Relaxed crystal structures

Rb2LiIrBr6 (P-3m1), relaxed in HSEsol:
{"group": "P-3m1", "cell": {"a": 7.31, "c": 6.407}, "sites": [["Rb", "2d", "1/3", "2/3", 0.2937], ["Li", "1a", 0, 0, 0], ["Ir", "1b", 0, 0, 0.5], ["Br", "6i", 0.1587, 0.8413, 0.7261]]}

Rb2AgIrBr6 (I4/m), relaxed in HSEsol:
{"group": "I4/m", "cell": {"a": 7.177, "c": 11.214}, "sites": [["Rb", "4d", 0, 0.5, 0.25], ["Ag", "2b", 0, 0, 0.5], ["Ir", "2a", 0, 0, 0], ["Br", "4e", 0, 0, 0.222], ["Br", "8h", 0.1787, 0.2959, 0]]}

Rb2AgIrBr6 (Fm-3m), relaxed in HSEsol:
{"group": "Fm-3m", "cell": {"a": 10.505}, "sites": [["Rb", "8c", 0.25, 0.25, 0.25], ["Ag", "4b", 0.5, 0.5, 0.5], ["Ir", "4a", 0, 0, 0], ["Br", "24e", 0.2359, 0, 0]]}

Rb2AgAuBr6 (C2/m), relaxed in HSEsol:
{"group": "C2/m", "cell": {"a": 12.722, "b": 7.174, "c": 8.134, "beta": 117.18}, "sites": [["Rb", "4i", 0.2269, 0, 0.7382], ["Ag", "2a", 0, 0, 0], ["Au", "2d", 0, 0.5, 0.5], ["Br", "4i", 0.2191, 0, 0.1484], ["Br", "8j", 0.0483, 0.2611, 0.3324]]}

Rb2CuAuBr6 (C2/m), relaxed in HSEsol:
{"group": "C2/m", "cell": {"a": 12.689, "b": 7.261, "c": 7.911, "beta": 119.91}, "sites": [["Rb", "4i", 0.2344, 0, 0.74], ["Cu", "2a", 0, 0, 0], ["Au", "2d", 0, 0.5, 0.5], ["Br", "4i", 0.2053, 0, 0.1469], ["Br", "8j", 0.0358, 0.2631, 0.315]]}

Rb2CuRhBr6 (I4/m), relaxed in HSEsol:
{"group": "I4/m", "cell": {"a": 6.916, "c": 11.353}, "sites": [["Rb", "4d", 0, 0.5, 0.25], ["Cu", "2b", 0, 0, 0.5], ["Rh", "2a", 0, 0, 0], ["Br", "4e", 0, 0, 0.2186], ["Br", "8h", 0.194, 0.3042, 0]]}

Rb2AgPdBr6 (I4/mmm), relaxed in HSEsol:
{"group": "I4/mmm", "cell": {"a": 7.451, "c": 10.541}, "sites": [["Rb", "4d", 0, 0.5, 0.25], ["Ag", "2a", 0, 0, 0], ["Pd", "2b", 0, 0, 0.5], ["Br", "4e", 0, 0, 0.248], ["Br", "8h", 0.2654, 0.2654, 0]]}

Rb2AgPtBr6 (P-1), relaxed in HSEsol:
{"group": "P-1", "cell": {"a": 7.276, "b": 7.473, "c": 7.538, "alpha": 60.59, "beta": 90.13, "gamma": 61.31}, "sites": [["Rb", "2i", 0.2462, 0.5055, 0.7486], ["Ag", "1f", 0.5, 0, 0.5], ["Pt", "1a", 0, 0, 0], ["Br", "2i", 0.2084, 0.0145, 0.6986], ["Br", "2i", 0.2295, 0.5459, 0.2155], ["Br", "2i", 0.2765, 0.0003, 0.1886]]}

Rb2CuAuBr6 (I4/mmm), relaxed in HSEsol:
{"group": "I4/mmm", "cell": {"a": 7.484, "c": 11.059}, "sites": [["Rb", "4d", 0, 0.5, 0.25], ["Cu", "2a", 0, 0, 0], ["Au", "2b", 0, 0, 0.5], ["Br", "4e", 0, 0, 0.2059], ["Br", "8h", 0.2689, 0.2689, 0]]}

Rb2CuAuBr6 (C2/m), relaxed in HSE06:
{"group": "C2/m", "cell": {"a": 12.71, "b": 7.337, "c": 8.585, "beta": 117.63}, "sites": [["Rb", "4i", 0.227, 0, 0.7417], ["Cu", "2a", 0, 0, 0], ["Au", "2d", 0, 0.5, 0.5], ["Br", "4i", 0.2008, 0, 0.1259], ["Br", "8j", 0.0485, 0.2648, 0.3409]]}

Rb2CuInBr6 (I4/m), relaxed in HSEsol:
{"group": "I4/m", "cell": {"a": 7.265, "c": 11.192}, "sites": [["Rb", "4d", 0, 0.5, 0.25], ["Cu", "2b", 0, 0, 0.5], ["In", "2a", 0, 0, 0], ["Br", "4e", 0, 0, 0.2375], ["Br", "8h", 0.2058, 0.3077, 0]]}

Rb2CuAuBr6 (P21/c), relaxed in HSEsol:
{"group": "P2_1/n", "cell": {"a": 7.064, "b": 8.43, "c": 10.733, "beta": 90.75}, "sites": [["Rb", "4e", 0.9622, 0.5977, 0.2455], ["Au", "2a", 0, 0, 0], ["Cu", "2d", 0, 0, 0.5], ["Br", "4e", 0.0435, 1.0195, 0.2264], ["Br", "4e", 0.2809, 0.1648, 0.9726], ["Br", "4e", 0.7585, 0.3459, 0.0215]]}

Rb2CuAuBr6 (C2/m), relaxed in HSEsol:
{"group": "C2/m", "cell": {"a": 12.585, "b": 7.228, "c": 8.009, "beta": 119.53}, "sites": [["Rb", "4i", 0.2329, 0, 0.7397], ["Cu", "2a", 0, 0, 0], ["Au", "2d", 0, 0.5, 0.5], ["Br", "4i", 0.2057, 0, 0.1426], ["Br", "8j", 0.0378, 0.2618, 0.3193]]}

Rb2CuAuBr6 (C2/m), relaxed in HSEsol:
{"group": "I2/m", "cell": {"a": 7.366, "b": 10.705, "c": 7.922, "beta": 92.81}, "sites": [["Rb", "4h", 0.5, 0.2523, 0], ["Au", "2a", 0, 0, 0], ["Cu", "2b", 0, 0.5, 0], ["Br", "4g", 0, 0.2287, 0], ["Br", "4i", 0.2691, 0, 0.1934], ["Br", "4i", 0.7358, 0, 0.3259]]}
